Relaxed structures from a DFT study of these cases:
- an O vacancy with added N near the interface of amorphous Al2O3 on bixbyite In2O3(001)
- an O vacancy near the interface of amorphous Al2O3 on bixbyite In2O3(001)

They can include metastable forms and reference structures, such as a clean host or a free molecule. Learned potentials proposed many of the starting structures, and made any amorphous part.

A periodic cell (Al44In48NO137, charge +1), relaxed in r2SCAN:
230
Lattice="10.1571 0 0 0 10.1571 0 0 0 26.5713" pbc="T T T"
O 6.519 4.045 0.113
O 1.994 4.528 0.275
O 3.905 9.485 0.338
In 2.703 7.784 0.946
In 7.902 2.707 1.105
In 0.109 4.972 1.071
In 7.624 7.767 1.131
In 0.236 9.845 1.057
In 5.316 0.585 1.237
In 2.728 2.793 1.232
In 5.368 5.443 1.246
O 9.335 1.254 2.083
O 1.218 6.45 2.132
O 6.331 9.108 2.124
O 4.224 4.044 2.222
O 4.027 6.803 2.329
O 1.74 9.179 2.404
O 3.683 1.345 2.538
O 8.761 4.148 2.47
O 6.812 6.352 2.514
O 9.094 8.672 2.457
O 6.525 1.754 2.613
O 1.391 3.641 2.676
In 7.843 0.132 3.311
In 2.673 5.257 3.303
In 0.495 7.771 3.639
In 9.992 2.686 3.671
In 5.534 7.774 3.656
In 4.934 2.686 3.752
In 2.677 0.166 3.981
In 7.806 5.236 4.045
O 1.359 1.711 4.827
O 6.455 3.692 4.816
O 9.118 6.823 4.796
O 4.016 8.735 4.755
O 6.804 9.204 4.847
O 8.755 1.279 4.858
O 3.668 4.15 4.897
O 1.742 6.364 4.877
O 6.329 6.451 5.227
O 1.26 9.12 5.2
O 4.107 1.347 5.273
O 9.217 4.042 5.252
In 0.16 0.501 6.207
In 2.692 2.717 6.209
In 7.786 2.704 6.21
In 5.226 4.914 6.221
In 0.165 5.6 6.21
In 2.678 7.79 6.204
In 7.762 7.788 6.197
In 5.235 9.973 6.194
O 6.346 1.368 7.169
O 1.272 4.061 7.195
O 4.105 6.453 7.192
O 9.195 9.124 7.176
O 6.801 4.133 7.543
O 3.641 9.216 7.548
O 1.719 1.29 7.581
O 9.117 1.731 7.63
O 8.737 6.371 7.551
O 6.412 8.756 7.619
O 4.024 3.679 7.663
O 1.342 6.84 7.653
In 7.761 0.167 8.381
In 2.686 5.26 8.411
In 0.5 2.707 8.736
In 5.573 2.711 8.741
In 4.858 7.808 8.741
In 9.947 7.792 8.76
In 2.67 0.171 9.101
In 7.764 5.256 9.071
O 9.119 3.671 9.841
O 6.408 6.836 9.833
O 6.793 1.28 9.924
O 4.02 1.742 9.905
O 1.316 8.765 9.942
O 8.714 9.218 9.938
O 1.714 4.14 9.963
O 3.622 6.399 9.961
O 6.365 4.067 10.288
O 9.178 6.444 10.335
O 4.07 9.163 10.332
O 1.246 1.365 10.367
In 7.787 2.703 11.232
In 5.232 5.613 11.243
In 5.21 0.546 11.286
In 2.684 2.711 11.294
In 0.143 4.888 11.261
In 2.677 7.831 11.314
In 7.711 7.793 11.275
In 0.101 9.994 11.312
O 4.127 4.057 12.154
O 6.265 9.14 12.226
O 1.232 6.429 12.322
O 9.164 1.358 12.371
O 6.428 1.834 12.623
O 8.761 4.102 12.587
O 6.749 6.352 12.615
O 1.371 3.656 12.742
O 4.009 6.885 12.689
O 9.073 8.764 12.651
O 3.639 1.353 12.794
O 1.65 9.165 12.803
In 7.646 0.135 13.43
In 2.72 5.287 13.377
In 4.931 2.791 13.809
In 0.359 7.692 13.79
In 9.991 2.733 13.853
In 5.486 7.758 13.91
In 7.837 5.234 14.081
In 2.631 0.189 14.22
O 3.88 4.334 14.796
O 8.913 6.837 14.772
O 6.957 8.945 14.874
O 1.037 1.36 15.037
O 4.106 9.061 14.982
O 6.654 3.644 15.068
O 8.612 1.222 15.178
O 5.766 1.269 15.179
O 9.294 4.059 15.329
O 2.142 6.33 15.263
O 6.235 6.295 15.387
O 0.608 8.753 15.696
Al 7.188 2.076 15.769
Al 7.957 7.896 15.825
Al 4.783 0.129 16.079
Al 10 0.411 16.067
O 3.327 1.155 16.231
O 1.611 3.839 16.339
Al 6.057 4.814 16.299
Al 3.079 4.899 16.28
N 9.437 8.877 16.579
Al 0.021 4.67 16.703
Al 1.939 2.097 16.753
Al 1.664 7.136 16.788
O 4.66 4.094 17.117
O 0.104 6.368 17.228
O 7.514 4.879 17.404
O 0.604 1.137 17.526
O 7.267 2.068 17.53
O 7.312 7.732 17.459
O 5.598 9.87 17.557
O 2.861 6.032 17.672
O 1.499 8.406 18.055
O 9.774 3.858 18.308
O 2.466 2.799 18.443
Al 8.004 3.434 18.433
Al 7.697 6.32 18.421
Al 9.888 8.097 18.354
Al 4.193 3.208 18.565
Al 5.898 8.282 18.587
Al 6.485 0.815 18.712
O 4.172 7.967 18.946
Al 0.753 0.705 19.265
O 4.993 1.788 19.347
O 6.252 6.573 19.338
Al 1.111 3.591 19.366
Al 3.381 6.195 19.428
Al 2.643 8.7 19.365
O 8.985 6.928 19.498
O 9.696 9.55 19.515
O 6.777 9.427 19.636
O 2.455 0.259 19.731
O 6.932 3.908 19.716
O 4.306 4.551 19.676
O 7.727 1.463 19.985
O 0.342 2.187 20.185
O 1.883 4.894 20.247
O 2.17 7.325 20.341
Al 5.984 5.329 20.591
Al 8.233 9.845 20.648
Al 3.963 1.01 20.767
Al 6.543 2.574 20.926
O 4.363 6.277 21.204
Al 8.623 6.789 21.291
Al 3.758 4.223 21.445
O 3.141 2.474 21.507
Al 9.334 2.277 21.595
O 5.579 1.233 21.718
O 7.352 5.683 21.721
Al 1.7 6.156 21.665
O 3.761 9.507 21.749
O 5.504 3.947 21.796
O 7.932 8.38 21.791
O 9.211 0.534 21.985
O 10.097 6.119 22.036
O 7.817 2.953 22.099
Al 4.027 7.726 22.188
O 0.204 3.401 22.522
O 2.553 4.677 22.684
Al 1.881 2.861 22.828
O 1.522 0.979 22.93
O 2.45 7.347 22.877
Al 6.978 4.242 23.089
Al 2.965 0.002 23.193
Al 6.977 8.307 23.341
Al 0.037 0.077 23.389
Al 9.995 4.957 23.431
Al 5.766 1.197 23.47
O 5.253 7.762 23.484
O 0.146 8.575 23.942
O 6.942 10.037 23.966
O 4.141 0.934 24.105
O 6.202 2.742 24.154
O 8.462 4.674 24.174
O 6.157 5.411 24.155
O 7.986 7.383 24.427
Al 1.795 7.714 24.548
O 1.713 3.156 24.605
O 0.904 5.873 24.572
O 2.529 9.364 24.65
O 9.527 1.071 24.76
Al 4.867 6.377 24.886
Al 2.373 4.881 25.168
O 4.153 4.601 25.307
Al 7.517 5.805 25.264
Al 7.961 0.372 25.366
Al 9.48 7.788 25.39
O 3.175 6.825 25.458
Al 0.507 2.26 25.567
Al 5.309 3.28 25.573
Al 3.263 0.487 25.743
O 6.058 6.749 26.283
O 0.911 8.086 26.316
O 8.643 9.165 26.297
O 4.253 2.02 26.422
O 1.625 1.178 26.522
O 6.972 1.192 26.504
O 9.626 3.236 26.546
O 8.824 6.354 26.537

A periodic cell (Al44In48NO137, charge -1), relaxed in r2SCAN:
230
Lattice="10.1571 0 0 0 10.1571 0 0 0 26.5713" pbc="T T T"
O 6.469 4.021 0.128
O 1.948 4.511 0.238
O 3.874 9.483 0.334
In 2.676 7.77 0.935
In 7.867 2.692 1.109
In 0.079 4.961 1.063
In 7.592 7.756 1.129
In 0.206 9.833 1.05
In 5.283 0.577 1.239
In 2.698 2.791 1.219
In 5.337 5.435 1.249
O 9.308 1.239 2.086
O 1.194 6.435 2.126
O 6.3 9.096 2.126
O 4.189 4.035 2.222
O 4 6.794 2.328
O 1.714 9.167 2.399
O 3.652 1.34 2.536
O 8.733 4.134 2.47
O 6.787 6.338 2.515
O 9.068 8.657 2.457
O 6.496 1.739 2.62
O 1.361 3.634 2.666
In 7.819 0.118 3.319
In 2.648 5.242 3.311
In 0.474 7.757 3.642
In 9.971 2.669 3.675
In 5.515 7.757 3.666
In 4.905 2.675 3.76
In 2.656 0.149 3.984
In 7.784 5.219 4.054
O 3.994 8.718 4.749
O 1.342 1.697 4.825
O 6.437 3.673 4.818
O 9.1 6.803 4.794
O 6.787 9.181 4.846
O 8.739 1.262 4.861
O 3.647 4.131 4.9
O 1.72 6.351 4.871
O 9.201 4.024 5.249
O 6.312 6.43 5.229
O 1.242 9.104 5.2
O 4.088 1.326 5.269
In 0.149 0.487 6.227
In 2.676 2.694 6.23
In 7.772 2.687 6.231
In 5.214 4.89 6.243
In 0.151 5.573 6.224
In 2.664 7.768 6.218
In 7.75 7.767 6.213
In 5.22 9.958 6.209
O 6.334 1.352 7.163
O 1.256 4.031 7.204
O 4.088 6.429 7.187
O 9.182 9.103 7.179
O 6.796 4.115 7.549
O 8.724 6.344 7.547
O 3.632 9.198 7.538
O 1.713 1.265 7.58
O 9.114 1.715 7.637
O 1.33 6.802 7.64
O 6.404 8.741 7.614
O 4.02 3.652 7.664
In 7.755 0.147 8.405
In 2.67 5.222 8.444
In 0.499 2.677 8.789
In 5.563 2.687 8.778
In 4.856 7.784 8.754
In 9.944 7.756 8.775
In 2.666 0.15 9.121
In 7.767 5.228 9.102
O 6.415 6.819 9.817
O 6.779 1.255 9.913
O 4.002 1.723 9.92
O 9.11 3.644 9.868
O 3.633 6.369 9.947
O 1.324 8.73 9.883
O 8.725 9.19 9.948
O 1.704 4.101 9.988
O 6.361 4.048 10.291
O 9.191 6.403 10.331
O 4.082 9.136 10.315
O 1.244 1.323 10.37
In 5.176 0.525 11.338
In 7.788 2.664 11.266
In 5.236 5.595 11.269
In 2.67 7.79 11.305
In 7.725 7.789 11.281
In 2.671 2.661 11.368
In 0.121 4.85 11.352
In 0.12 9.924 11.356
O 4.123 4.04 12.163
O 6.287 9.135 12.233
O 9.162 1.294 12.337
O 1.275 6.397 12.302
O 6.802 6.361 12.548
O 6.394 1.813 12.584
O 8.73 4.024 12.662
O 4.042 6.886 12.675
O 9.097 8.636 12.716
O 1.669 9.128 12.674
O 3.619 1.295 12.844
O 1.33 3.614 12.76
In 2.729 5.271 13.399
In 7.651 0.126 13.482
In 9.998 2.646 13.925
In 4.943 2.753 13.87
In 0.372 7.6 13.9
In 5.476 7.798 13.937
In 7.772 5.318 14.072
In 2.525 0.021 14.265
O 3.743 4.201 14.816
O 9.621 5.904 14.754
O 7.068 8.815 14.836
O 6.625 3.715 14.998
O 4.239 9.257 14.986
O 8.736 1.042 15.104
O 1.15 1.397 15.081
O 6.057 1.352 15.162
O 6.019 6.195 15.162
O 2.296 6.411 15.27
O 1.062 8.874 15.465
Al 7.575 2.302 15.732
O 9.05 3.521 15.66
Al 4.869 0.401 16.021
Al 10.091 0.15 16.163
Al 5.981 4.852 16.227
O 1.485 3.972 16.262
Al 3.008 4.978 16.282
O 3.497 1.425 16.359
Al 10.034 4.897 16.405
Al 7.356 8.957 16.524
Al 1.91 2.198 16.665
Al 1.645 7.324 16.71
O 4.615 4.213 17.111
N 8.96 9.274 17.148
O 0.082 6.559 17.184
O 7.425 4.991 17.349
O 5.922 9.977 17.332
O 6.726 7.6 17.409
O 0.71 1.142 17.519
O 7.356 2.184 17.524
O 2.795 6.125 17.694
O 1.467 8.54 18.051
O 9.741 4.088 18.295
Al 7.594 6.426 18.348
O 2.428 2.937 18.386
Al 8.03 3.602 18.351
Al 9.836 8.222 18.354
Al 4.175 3.217 18.491
Al 6.652 0.881 18.643
Al 5.81 8.217 18.816
O 4.111 8.063 19.047
Al 0.767 0.763 19.252
O 5.037 1.807 19.305
Al 1.046 3.698 19.262
Al 3.256 6.167 19.433
O 8.878 7.019 19.443
Al 2.553 8.748 19.404
O 6.288 6.612 19.528
O 6.755 9.472 19.628
O 6.948 3.918 19.704
O 4.299 4.55 19.657
O 9.829 9.569 19.741
O 2.48 0.324 19.759
O 7.769 1.453 20.04
O 0.318 2.269 20.134
O 1.894 4.914 20.263
O 2.086 7.351 20.351
Al 5.958 5.276 20.603
Al 3.954 1.034 20.727
Al 8.258 9.849 20.666
Al 6.51 2.567 20.882
O 4.263 6.245 21.224
Al 8.541 6.784 21.228
Al 3.692 4.244 21.416
Al 9.259 2.286 21.508
O 3.114 2.481 21.51
O 5.545 1.233 21.703
Al 1.643 6.179 21.663
O 5.453 3.934 21.791
O 7.314 5.661 21.772
O 7.883 8.376 21.791
O 3.743 9.493 21.766
O 9.144 0.574 22.044
O 10.032 6.123 21.999
O 7.758 2.954 22.094
Al 3.974 7.716 22.183
O 0.139 3.393 22.499
O 2.493 4.672 22.709
Al 1.819 2.856 22.789
O 1.489 0.976 22.927
O 2.399 7.348 22.887
Al 6.94 4.236 23.076
Al 2.938 0.011 23.18
Al 6.937 8.292 23.33
Al 0 0.092 23.388
Al 5.737 1.195 23.449
Al 9.935 4.953 23.388
O 5.214 7.73 23.481
O 0.106 8.584 23.95
O 6.893 10.02 23.973
O 4.118 0.928 24.107
O 6.173 2.725 24.163
O 8.427 4.662 24.183
O 6.116 5.379 24.18
O 7.941 7.376 24.432
Al 1.757 7.723 24.546
O 1.66 3.131 24.585
O 0.843 5.871 24.554
O 2.493 9.373 24.645
O 9.494 1.052 24.791
Al 4.825 6.367 24.879
Al 2.314 4.85 25.11
O 4.098 4.593 25.294
Al 7.487 5.796 25.255
Al 7.921 0.353 25.364
Al 9.445 7.775 25.38
O 3.138 6.834 25.458
Al 0.468 2.252 25.566
Al 5.267 3.284 25.558
Al 3.236 0.485 25.732
O 6.018 6.739 26.286
O 0.874 8.079 26.317
O 8.605 9.146 26.3
O 4.222 2.017 26.421
O 1.595 1.175 26.526
O 6.947 1.167 26.52
O 8.789 6.342 26.538
O 9.588 3.222 26.555

A periodic cell (Al44In48NO137, charge +3, net moment 2 μB), relaxed in HSE06:
230
Lattice="10.1571 0 0 0 10.1571 0 0 0 26.5713" pbc="T T T"
O 9.593 3.226 0.009
O 6.476 4.003 0.153
O 1.972 4.486 0.296
O 3.878 9.47 0.363
In 2.683 7.785 0.986
In 7.878 2.683 1.131
In 0.1 4.938 1.119
In 0.217 9.838 1.092
In 7.629 7.75 1.167
In 5.3 0.56 1.257
In 2.724 2.777 1.265
In 5.378 5.428 1.291
O 9.318 1.241 2.104
O 6.325 9.089 2.137
O 4.208 4.038 2.242
O 1.206 6.434 2.153
O 4.017 6.792 2.338
O 1.719 9.175 2.425
O 8.743 4.129 2.494
O 6.806 6.347 2.537
O 9.084 8.667 2.482
O 3.675 1.334 2.557
O 6.505 1.728 2.627
O 1.379 3.631 2.697
In 7.83 0.127 3.329
In 2.66 5.248 3.32
In 9.98 2.678 3.688
In 0.486 7.763 3.656
In 5.521 7.773 3.671
In 4.927 2.68 3.763
In 2.667 0.164 3.998
In 7.801 5.23 4.064
O 1.35 1.707 4.845
O 6.443 3.691 4.829
O 9.11 6.817 4.812
O 4.011 8.74 4.77
O 8.748 1.278 4.871
O 3.662 4.149 4.908
O 1.734 6.366 4.891
O 6.791 9.204 4.862
O 6.323 6.452 5.235
O 1.253 9.12 5.214
O 4.099 1.349 5.286
O 9.207 4.042 5.268
In 0.152 0.504 6.209
In 2.685 2.722 6.208
In 7.779 2.706 6.21
In 5.216 4.921 6.213
In 0.157 5.602 6.211
In 2.669 7.797 6.206
In 7.752 7.793 6.196
In 5.228 9.98 6.198
O 6.341 1.375 7.183
O 1.27 4.071 7.2
O 4.1 6.463 7.194
O 9.181 9.137 7.185
O 1.71 1.302 7.596
O 9.11 1.737 7.637
O 6.79 4.14 7.551
O 8.732 6.387 7.557
O 6.409 8.769 7.631
O 3.636 9.224 7.567
O 4.019 3.69 7.663
O 1.336 6.848 7.663
In 7.755 0.181 8.372
In 2.688 5.272 8.385
In 0.494 2.716 8.72
In 5.571 2.731 8.721
In 4.85 7.822 8.726
In 9.941 7.816 8.737
In 2.669 0.198 9.1
In 7.751 5.27 9.052
O 9.121 3.689 9.842
O 6.392 6.851 9.85
O 6.794 1.307 9.931
O 4.025 1.779 9.92
O 1.722 4.155 9.948
O 1.299 8.8 9.944
O 8.713 9.251 9.947
O 3.623 6.413 9.955
O 6.359 4.087 10.302
O 9.157 6.469 10.316
O 1.253 1.397 10.392
O 4.056 9.194 10.351
In 7.781 2.724 11.212
In 0.161 4.932 11.185
In 5.219 5.631 11.226
In 7.711 7.814 11.231
In 5.215 0.588 11.255
In 2.692 2.765 11.276
In 2.652 7.845 11.266
In 0.099 10.021 11.303
O 4.12 4.117 12.213
O 1.226 6.453 12.249
O 6.275 9.187 12.202
O 9.172 1.383 12.401
O 6.444 1.853 12.646
O 8.78 4.152 12.555
O 1.41 3.739 12.738
O 6.725 6.401 12.65
O 3.972 6.92 12.669
O 9.051 8.761 12.651
O 3.643 1.422 12.803
O 1.597 9.207 12.847
In 7.665 0.139 13.406
In 2.691 5.374 13.421
In 0.33 7.659 13.741
In 10.017 2.835 13.762
In 4.937 2.857 13.769
In 5.436 7.873 13.766
In 7.88 5.263 14.036
In 2.649 0.234 14.173
O 3.912 4.483 14.854
O 8.867 6.881 14.869
O 6.891 8.978 14.879
O 4.104 9.091 14.938
O 1.06 1.511 15.022
O 1.786 6.715 15.041
O 6.681 3.707 15.07
O 8.522 1.293 15.173
O 5.668 1.355 15.228
O 9.364 4.11 15.318
O 6.268 6.345 15.447
O 0.046 9.165 15.615
Al 7.104 2.116 15.782
Al 7.544 7.651 15.775
Al 9.956 0.781 15.999
Al 4.773 0.112 16.084
O 3.273 1.079 16.242
Al 6.133 4.835 16.336
O 1.663 3.844 16.356
Al 3.258 4.613 16.448
N 9.311 8.864 16.472
Al 0.058 4.665 16.732
Al 1.759 7.035 16.748
Al 1.962 2.075 16.782
O 4.796 3.95 17.163
O 0.256 6.327 17.417
O 0.563 1.149 17.532
O 7.293 2.033 17.537
O 7.566 4.894 17.461
O 2.995 5.984 17.53
O 7.252 7.681 17.498
O 5.559 9.831 17.588
O 1.595 8.456 17.795
O 9.81 3.798 18.292
O 2.537 2.805 18.421
Al 8.045 3.397 18.425
Al 7.744 6.345 18.497
Al 5.892 8.226 18.634
Al 6.523 0.746 18.73
Al 4.28 3.134 18.652
Al 0.266 7.652 18.937
O 4.159 7.86 18.975
Al 2.688 8.73 19.183
Al 0.742 0.62 19.275
O 5.044 1.722 19.403
Al 1.134 3.526 19.376
Al 3.318 6.119 19.396
O 6.282 6.523 19.432
O 2.483 0.241 19.648
O 9.026 6.758 19.636
O 6.81 9.357 19.641
O 9.828 9.358 19.562
O 6.955 3.781 19.712
O 4.359 4.551 19.673
O 7.771 1.362 20.003
O 1.769 7.378 20.015
O 1.899 4.924 20.116
O 0.349 2.117 20.157
Al 6.1 5.162 20.552
Al 8.285 9.726 20.663
Al 3.962 0.976 20.814
Al 6.549 2.462 20.951
O 3.925 6.308 21.166
Al 3.75 4.217 21.446
Al 8.631 6.692 21.426
O 3.12 2.466 21.462
Al 9.317 2.201 21.583
O 7.364 5.567 21.747
Al 1.753 6.13 21.663
O 5.558 1.185 21.761
O 5.486 3.932 21.782
O 7.933 8.301 21.816
O 3.709 9.5 21.75
O 9.239 0.459 21.975
O 7.797 2.865 22.12
O 10.148 6.051 22.058
Al 3.969 7.74 22.237
O 0.183 3.362 22.445
O 2.495 4.638 22.623
Al 1.845 2.84 22.82
O 2.347 7.418 22.819
O 1.509 0.976 22.944
Al 7.002 4.173 23.14
Al 2.936 10.15 23.22
Al 0.029 0.06 23.428
O 5.252 7.695 23.431
Al 6.966 8.279 23.37
Al 5.751 1.162 23.518
Al 10.055 4.886 23.465
O 0.121 8.565 23.978
O 6.925 10.001 23.99
O 4.115 0.921 24.117
O 6.187 2.715 24.172
O 8.492 4.645 24.18
O 6.175 5.363 24.173
O 7.982 7.356 24.437
O 1.601 3.207 24.576
O 0.91 5.878 24.584
Al 1.763 7.697 24.563
O 2.521 9.339 24.663
O 9.501 1.065 24.768
Al 4.864 6.29 24.916
Al 2.355 4.897 25.219
O 4.124 4.549 25.268
Al 7.529 5.785 25.278
Al 7.949 0.346 25.395
O 3.167 6.78 25.415
Al 9.471 7.77 25.427
Al 0.473 2.264 25.592
Al 5.288 3.246 25.6
Al 3.234 0.469 25.774
O 6.043 6.696 26.291
O 0.914 8.071 26.335
O 8.637 9.147 26.324
O 4.228 1.992 26.439
O 1.603 1.179 26.519
O 6.951 1.17 26.517
O 8.814 6.343 26.558

A periodic cell (Al44In48NO137, charge +3, net moment 2 μB), relaxed in HSE06:
230
Lattice="10.1571 0 0 0 10.1571 0 0 0 26.5713" pbc="T T T"
O 6.487 4.008 0.146
O 1.977 4.487 0.299
O 3.885 9.468 0.35
In 2.687 7.785 0.978
In 7.887 2.685 1.122
In 0.102 4.937 1.111
In 0.222 9.838 1.087
In 5.306 0.558 1.246
In 7.632 7.749 1.16
In 2.729 2.771 1.26
In 5.378 5.423 1.282
O 9.32 1.239 2.096
O 1.207 6.431 2.145
O 6.326 9.085 2.13
O 4.212 4.032 2.238
O 4.018 6.785 2.329
O 1.721 9.168 2.418
O 3.677 1.325 2.55
O 8.748 4.125 2.486
O 6.808 6.341 2.53
O 9.086 8.664 2.476
O 6.509 1.724 2.619
O 1.381 3.622 2.693
In 7.828 0.12 3.321
In 2.66 5.239 3.312
In 0.483 7.752 3.65
In 9.981 2.668 3.682
In 5.522 7.763 3.663
In 4.926 2.667 3.757
In 2.667 0.151 3.991
In 7.796 5.218 4.058
O 1.347 1.688 4.837
O 6.441 3.676 4.824
O 9.107 6.803 4.806
O 4.008 8.723 4.764
O 8.745 1.264 4.864
O 3.658 4.133 4.902
O 1.73 6.35 4.884
O 6.789 9.191 4.856
O 6.318 6.436 5.229
O 1.25 9.103 5.207
O 4.098 1.333 5.279
O 9.2 4.026 5.261
In 0.145 0.482 6.2
In 2.68 2.703 6.2
In 7.771 2.687 6.206
In 5.21 4.902 6.208
In 0.152 5.584 6.204
In 2.664 7.777 6.199
In 7.747 7.775 6.19
In 5.223 9.961 6.193
O 6.334 1.353 7.181
O 1.261 4.048 7.191
O 4.092 6.44 7.189
O 9.175 9.115 7.181
O 6.779 4.116 7.549
O 1.702 1.279 7.585
O 9.099 1.712 7.629
O 8.722 6.364 7.553
O 6.402 8.745 7.627
O 3.63 9.2 7.559
O 4.01 3.667 7.659
O 1.327 6.824 7.655
In 7.746 0.157 8.371
In 2.678 5.247 8.381
In 0.483 2.688 8.708
In 5.557 2.705 8.719
In 4.844 7.797 8.721
In 9.929 7.786 8.734
In 7.738 5.246 9.05
In 2.656 0.168 9.089
O 9.101 3.654 9.832
O 6.776 1.278 9.931
O 4.009 1.748 9.918
O 1.707 4.118 9.936
O 3.615 6.386 9.947
O 6.38 6.825 9.855
O 1.29 8.768 9.932
O 8.699 9.219 9.945
O 6.345 4.063 10.3
O 9.141 6.437 10.319
O 4.049 9.167 10.339
O 1.233 1.36 10.377
In 7.758 2.696 11.21
In 0.141 4.883 11.171
In 5.205 5.606 11.228
In 7.696 7.787 11.236
In 5.193 0.559 11.258
In 2.664 2.72 11.27
In 2.649 7.82 11.256
In 0.089 9.983 11.297
O 4.094 4.08 12.188
O 1.225 6.4 12.214
O 6.26 9.161 12.203
O 9.153 1.349 12.387
O 8.76 4.118 12.55
O 6.41 1.83 12.651
O 1.38 3.686 12.728
O 6.704 6.376 12.671
O 3.958 6.891 12.667
O 9.044 8.727 12.652
O 3.59 1.383 12.819
O 1.593 9.152 12.825
In 7.656 0.124 13.397
In 2.676 5.321 13.399
In 0.323 7.57 13.693
In 4.886 2.83 13.763
In 9.989 2.797 13.769
In 5.406 7.864 13.773
In 7.872 5.234 14.034
In 2.575 0.199 14.199
O 3.891 4.441 14.832
O 8.841 6.872 14.852
O 6.879 8.995 14.874
O 4.075 9.077 14.944
O 0.961 1.448 15.074
O 8.452 1.368 15.139
O 6.642 3.751 15.073
O 1.787 6.52 15.056
O 5.601 1.385 15.254
O 9.36 4.11 15.31
O 6.208 6.403 15.505
O 0.566 8.748 15.614
Al 7.53 7.653 15.743
Al 7.036 2.16 15.777
Al 4.735 0.107 16.088
Al 9.804 0.887 16.112
N 9.676 9.16 16.114
O 3.214 1.038 16.257
O 1.645 3.827 16.363
Al 3.21 4.667 16.409
Al 6.107 4.872 16.355
Al 0.055 4.689 16.717
Al 1.703 7.072 16.727
Al 1.932 2.07 16.803
O 4.759 3.99 17.15
O 7.58 4.922 17.431
O 0.202 6.361 17.413
O 7.306 2.051 17.523
O 2.949 6.011 17.534
O 7.443 7.791 17.477
O 0.518 1.206 17.596
O 5.577 9.831 17.567
O 1.603 8.444 17.878
O 9.804 3.832 18.295
O 2.521 2.804 18.435
Al 8.037 3.433 18.418
Al 7.84 6.388 18.442
Al 4.261 3.15 18.629
Al 5.936 8.241 18.604
Al 6.519 0.765 18.727
Al 0.298 7.679 18.996
O 4.187 7.88 18.967
Al 2.721 8.746 19.23
Al 0.749 0.648 19.32
O 6.327 6.54 19.316
O 5.033 1.734 19.373
Al 1.129 3.553 19.372
Al 3.332 6.14 19.387
O 6.815 9.378 19.635
O 9.838 9.382 19.596
O 2.491 0.263 19.67
O 6.935 3.82 19.691
O 4.346 4.56 19.654
O 9.057 6.778 19.663
O 7.765 1.389 19.989
O 1.898 4.948 20.125
O 1.809 7.387 20.08
O 0.356 2.156 20.189
Al 6.061 5.231 20.516
Al 8.28 9.76 20.667
Al 3.977 0.996 20.805
Al 6.558 2.507 20.936
O 4.08 6.316 21.139
Al 3.768 4.229 21.438
Al 8.617 6.72 21.432
O 3.136 2.479 21.468
Al 9.331 2.234 21.608
O 5.574 1.21 21.742
O 7.325 5.62 21.724
Al 1.722 6.129 21.669
O 3.731 9.499 21.735
O 5.498 3.948 21.762
O 7.93 8.333 21.819
O 9.235 0.489 21.983
O 7.811 2.914 22.101
O 10.127 6.063 22.072
Al 4.006 7.736 22.225
O 0.198 3.376 22.489
O 2.513 4.659 22.609
Al 1.869 2.85 22.823
O 2.385 7.394 22.806
O 1.523 0.978 22.928
Al 6.982 4.208 23.115
Al 2.952 10.151 23.203
Al 0.043 0.066 23.42
Al 6.967 8.303 23.374
Al 5.76 1.181 23.502
Al 10.04 4.901 23.476
O 5.256 7.727 23.453
O 0.136 8.564 23.961
O 6.936 10.026 23.983
O 4.128 0.923 24.104
O 6.185 2.737 24.154
O 8.474 4.666 24.169
O 6.166 5.39 24.161
O 7.987 7.373 24.433
O 1.656 3.193 24.585
O 0.924 5.87 24.579
Al 1.777 7.698 24.551
O 2.53 9.341 24.645
O 9.52 1.068 24.763
Al 4.866 6.313 24.918
Al 2.369 4.894 25.224
O 4.139 4.564 25.288
Al 7.524 5.802 25.271
Al 7.962 0.36 25.388
O 3.17 6.788 25.42
Al 9.478 7.782 25.419
Al 0.496 2.265 25.586
Al 5.297 3.25 25.596
Al 3.244 0.469 25.76
O 6.051 6.706 26.292
O 0.92 8.076 26.324
O 8.645 9.158 26.318
O 4.237 1.992 26.43
O 1.614 1.174 26.517
O 6.957 1.18 26.506
O 8.819 6.35 26.547
O 9.605 3.228 26.563
